Relaxed surfaces of CoFe3N4 (P-43m)

Miller indices refer to the conventional cell with roughly a = 4.2 Å. A slab's termination, or an adsorbate's site, needn't be the most stable one. Unless it was free, the lattice is the bulk crystal's, which may come from another functional.

A (111) slab (4 Co, 12 Fe and 16 N atoms, net moment 1.9 μB), relaxed in r2SCAN with the first 16 atoms held:
32
Lattice="6.1662 0 0 3.0831 5.4283 0 0 0 22.3903" pbc="T T F"
Co 3.083 2.264 5.946
Fe 6.166 2.224 6.041
Fe 4.622 4.973 6.048
Fe 7.711 4.973 6.048
N 1.586 1.335 6.417
N 4.581 1.335 6.417
N 3.083 4.009 6.361
N 6.166 4.026 6.388
Fe 1.542 1.138 8.358
Fe 4.625 1.138 8.358
Fe 3.083 3.852 8.358
Co 6.166 3.852 8.358
N 3.083 0.217 8.995
N 6.166 0.215 8.993
N 4.623 2.936 8.99
N 7.709 2.936 8.99
Fe 3.083 0.175 10.899
Co 6.166 0.166 10.916
Fe 4.627 2.881 10.893
Fe 7.705 2.881 10.893
N 3.083 1.953 11.505
N 6.166 1.953 11.539
N 4.621 4.664 11.536
N 7.711 4.664 11.536
Co 3.083 1.889 13.438
Fe 6.166 1.887 13.437
Fe 4.612 4.606 13.422
Fe 7.721 4.606 13.422
N 1.564 0.885 13.869
N 4.603 0.885 13.869
N 3.083 3.652 13.877
N 6.166 3.669 13.866

A (111) slab with N added as an adsorbate (4 Co, 12 Fe and 17 N atoms, net moment 2.4 μB), relaxed in r2SCAN with the first 16 atoms held:
33
Lattice="6.1662 0 0 3.0831 5.4283 0 0 0 22.3903" pbc="T T F"
N 1.559 0.9 6.02
N 4.607 0.9 6.02
N 3.083 3.67 6.013
N 6.166 3.68 6.031
Co 3.083 1.903 6.441
Fe 6.166 1.9 6.46
Fe 4.613 4.621 6.474
Fe 7.719 4.621 6.474
N 3.083 1.966 8.36
N 6.166 1.968 8.358
N 4.626 4.687 8.363
N 7.706 4.687 8.363
Fe 3.083 0.175 8.995
Co 6.166 0.175 8.995
Fe 4.625 2.889 8.995
Fe 7.708 2.889 8.995
N 3.083 0.236 10.888
N 6.166 0.191 10.919
N 4.582 2.957 10.905
N 7.75 2.957 10.905
Co 6.166 3.839 11.437
Fe 1.537 1.152 11.486
Fe 4.629 1.152 11.486
Fe 3.083 3.871 11.684
N 6.166 3.952 13.344
N 1.443 1.298 13.392
N 4.723 1.298 13.392
N 3.083 3.962 13.686
Fe 6.166 2.239 13.912
Co 3.083 1.982 14.008
Fe 4.759 4.968 14.036
Fe 7.574 4.968 14.036
N 3.083 0.367 14.992

A (111) slab with N added as an adsorbate (4 Co, 12 Fe and 17 N atoms, net moment 4.7 μB), relaxed in r2SCAN with the first 16 atoms held:
33
Lattice="6.1662 0 0 3.0831 5.4283 0 0 0 22.3903" pbc="T T F"
N 1.559 0.9 6.02
N 4.607 0.9 6.02
N 3.083 3.67 6.013
N 6.166 3.68 6.031
Co 3.083 1.903 6.441
Fe 6.166 1.9 6.46
Fe 4.613 4.621 6.474
Fe 7.719 4.621 6.474
N 3.083 1.966 8.36
N 6.166 1.968 8.358
N 4.626 4.687 8.363
N 7.706 4.687 8.363
Fe 3.083 0.175 8.995
Co 6.166 0.175 8.995
Fe 4.625 2.889 8.995
Fe 7.708 2.889 8.995
N 3.083 0.232 10.902
N 6.166 0.226 10.903
N 4.623 2.946 10.898
N 7.709 2.946 10.898
Fe 1.535 1.136 11.539
Fe 4.631 1.136 11.539
Co 6.166 3.856 11.524
Fe 3.083 3.856 11.562
N 1.447 1.365 13.487
N 4.719 1.365 13.487
N 6.166 3.915 13.462
N 3.083 3.997 13.541
Co 3.083 2.158 13.779
Fe 4.651 4.963 13.808
Fe 7.682 4.963 13.808
Fe 6.166 2.223 14.224
N 6.166 2.327 15.739

A (111) slab with N added as an adsorbate (4 Co, 12 Fe and 17 N atoms, net moment 1 μB), relaxed in r2SCAN with the first 16 atoms held:
33
Lattice="6.1662 0 0 3.0831 5.4283 0 0 0 22.3903" pbc="T T F"
N 1.559 0.9 6.02
N 4.607 0.9 6.02
N 3.083 3.67 6.013
N 6.166 3.68 6.031
Co 3.083 1.903 6.441
Fe 6.166 1.9 6.46
Fe 4.613 4.621 6.474
Fe 7.719 4.621 6.474
N 3.083 1.966 8.36
N 6.166 1.968 8.358
N 4.626 4.687 8.363
N 7.706 4.687 8.363
Fe 3.083 0.175 8.995
Co 6.166 0.175 8.995
Fe 4.625 2.889 8.995
Fe 7.708 2.889 8.995
N 3.083 0.199 10.902
N 6.166 0.216 10.895
N 4.668 2.972 10.911
N 7.663 2.972 10.911
Fe 1.543 1.153 11.449
Fe 4.623 1.153 11.448
Fe 3.083 3.828 11.482
Co 6.166 3.901 11.723
N 1.586 1.278 13.306
N 4.579 1.278 13.305
N 3.083 3.957 13.413
Co 3.083 2.192 13.749
N 6.167 4.051 13.79
Fe 6.166 2.082 14.112
Fe 4.465 5.009 14.136
Fe 7.868 5.009 14.136
N 6.166 0.388 15.113

A (111) slab with N added as an adsorbate (4 Co, 12 Fe and 17 N atoms, net moment 3.6 μB), relaxed in r2SCAN with the first 16 atoms held:
33
Lattice="6.1662 0 0 3.0831 5.4283 0 0 0 22.3903" pbc="T T F"
Co 3.083 2.264 5.946
Fe 6.166 2.224 6.041
Fe 4.622 4.973 6.048
Fe 7.711 4.973 6.048
N 1.586 1.335 6.417
N 4.581 1.335 6.417
N 3.083 4.009 6.361
N 6.166 4.026 6.388
Fe 1.542 1.138 8.358
Fe 4.625 1.138 8.358
Fe 3.083 3.852 8.358
Co 6.166 3.852 8.358
N 3.083 0.217 8.995
N 6.166 0.215 8.993
N 4.623 2.936 8.99
N 7.709 2.936 8.99
Fe 3.095 0.152 10.911
Co 6.177 0.153 10.912
Fe 4.635 2.931 10.886
Fe 7.71 2.897 10.892
N 3.089 1.963 11.484
N 6.176 1.96 11.51
N 7.725 4.675 11.544
N 4.631 4.706 11.582
Co 3.374 1.999 13.298
Fe 5.966 1.958 13.352
Fe 4.62 4.518 13.471
Fe 7.716 4.572 13.45
N 3.079 3.594 13.926
N 6.171 3.604 13.944
N 4.616 0.852 13.964
N 1.501 0.275 15.23
N 1.518 0.635 16.269

A (111) slab with O added as an adsorbate (4 Co, 12 Fe, 16 N and 1 O atoms, net moment 3.6 μB), relaxed in r2SCAN with the first 16 atoms held:
33
Lattice="6.1662 0 0 3.0831 5.4283 0 0 0 22.3903" pbc="T T F"
N 1.559 0.9 6.02
N 4.607 0.9 6.02
N 3.083 3.67 6.013
N 6.166 3.68 6.031
Co 3.083 1.903 6.441
Fe 6.166 1.9 6.46
Fe 4.613 4.621 6.474
Fe 7.719 4.621 6.474
N 3.083 1.966 8.36
N 6.166 1.968 8.358
N 4.626 4.687 8.363
N 7.706 4.687 8.363
Fe 3.083 0.175 8.995
Co 6.166 0.175 8.995
Fe 4.625 2.889 8.995
Fe 7.708 2.889 8.995
N 3.083 0.236 10.89
N 6.166 0.196 10.923
N 4.565 2.951 10.904
N 7.767 2.951 10.904
Co 6.166 3.823 11.403
Fe 1.542 1.148 11.52
Fe 4.624 1.148 11.52
Fe 3.083 3.877 11.674
N 6.166 3.935 13.269
N 1.56 1.219 13.448
N 4.606 1.219 13.448
Fe 6.166 2.167 13.711
N 3.083 4.069 13.761
Co 3.083 2.226 13.952
Fe 4.795 4.892 14.22
Fe 7.538 4.892 14.22
O 6.166 5.327 15.405

A (111) slab (4 Co, 12 Fe and 16 N atoms, net moment 1.9 μB), relaxed in r2SCAN with the first 16 atoms held:
32
Lattice="6.1662 0 0 3.0831 5.4283 0 0 0 22.3903" pbc="T T F"
N 1.559 0.9 6.02
N 4.607 0.9 6.02
N 3.083 3.67 6.013
N 6.166 3.68 6.031
Co 3.083 1.903 6.441
Fe 6.166 1.9 6.46
Fe 4.613 4.621 6.474
Fe 7.719 4.621 6.474
N 3.083 1.966 8.36
N 6.166 1.968 8.358
N 4.626 4.687 8.363
N 7.706 4.687 8.363
Fe 3.083 0.175 8.995
Co 6.166 0.175 8.995
Fe 4.625 2.889 8.995
Fe 7.708 2.889 8.995
N 3.083 0.237 10.901
N 6.166 0.228 10.904
N 4.618 2.941 10.898
N 7.715 2.941 10.898
Fe 1.542 1.131 11.546
Fe 4.624 1.131 11.546
Co 6.166 3.847 11.531
Fe 3.083 3.855 11.536
N 1.585 1.339 13.485
N 4.581 1.339 13.485
N 3.083 4.013 13.532
N 6.166 4.031 13.501
Fe 4.622 4.976 13.848
Fe 7.71 4.976 13.848
Fe 6.166 2.231 13.854
Co 3.083 2.27 13.951
